Relaxed point defects in Dy2Hf2O7 (Fd-3m)

Each is one defect in a periodic cell, named by the atoms that it adds and removes. Nearby atoms may have rearranged, and its site needn't be the most stable one. Unless it was free, the lattice is the bulk crystal's, which may come from another functional.

One O vacancy (Dy16Hf16O55), relaxed in r2SCAN:
87
Lattice="0 10.4421 0 -10.4421 0 0 -10.4421 10.4421 10.4421" pbc="T T T"
Hf -8.065 2.642 0.003
Hf -2.605 7.834 0.031
Hf -5.311 5.191 0.113
Hf -10.322 10.488 0.161
O -6.595 3.723 1.017
O -1.275 9.128 0.99
O -9.29 3.853 1.179
O -4.035 1.297 1.294
O -9.174 6.529 1.273
O -1.653 6.51 1.315
O -6.265 6.591 1.331
O -3.927 8.768 1.309
O -9.103 9.223 1.35
O -11.542 11.747 1.327
O -6.469 9.399 1.434
O -4.03 4.358 1.463
O -8.844 11.805 1.598
O -11.84 3.867 1.791
Hf -10.43 2.647 2.459
Dy -7.868 5.227 2.589
Dy -10.493 7.822 2.576
Hf -7.806 10.254 2.64
Dy -2.652 10.37 2.575
Hf -2.655 5.282 2.653
Hf -5.389 7.999 2.7
Dy -5.04 13.195 2.755
O -3.961 6.612 3.555
O -6.699 11.639 3.72
O -11.769 6.152 3.947
O -6.52 6.791 3.941
O -11.806 9.121 3.936
O -4.183 9.175 3.898
O -9.369 14.196 3.874
O -6.457 4.006 3.953
O -9.02 9.443 3.99
O -11.468 12.109 4
O -13.945 14.416 4.041
O -9.116 6.611 4.163
O -14.356 11.774 4.258
Hf -5.381 10.409 5.046
Hf -10.367 5.243 5.145
Hf -7.781 8.028 5.05
Dy -5.241 5.376 5.164
Dy -13.087 7.828 5.187
Hf -12.983 13.021 5.255
Dy -10.6 10.359 5.404
Dy -7.667 13.213 5.361
O -11.634 14.331 6.025
O -6.585 9.228 6.246
O -9.128 11.801 6.397
O -11.1 6.516 6.493
O -6.944 6.651 6.482
O -9.146 8.82 6.534
O -14.459 9.567 6.464
O -16.609 11.805 6.478
O -9.047 14.779 6.481
O -12.106 11.735 6.626
O -14.337 16.96 6.6
O -14.22 13.79 6.706
O -11.819 9.07 6.887
O -16.884 14.432 6.937
Dy -15.762 7.956 7.677
Dy -10.358 13.209 7.681
Hf -10.421 7.844 7.836
Hf -13.097 10.384 7.825
Dy -7.947 10.426 7.83
Hf -18.215 15.776 7.801
Hf -15.704 13.004 7.894
Dy -13.264 15.594 8.045
O -14.386 11.689 8.77
O -9.124 16.991 8.8
O -17.01 9.134 9.07
O -11.773 14.29 9.134
O -19.149 14.363 9.055
O -16.913 16.583 9.125
O -11.789 17.382 9.098
O -14.069 19.452 9.074
O -9.505 9.186 9.175
O -14.837 14.318 9.227
O -11.887 11.045 9.321
O -19.739 11.817 9.329
O -17.009 12.088 9.36
O -14.277 16.801 9.777
Dy -15.522 10.303 10.301
Dy -13.025 12.843 10.396
Dy -10.491 15.763 10.41
Dy -18.313 18.265 10.41
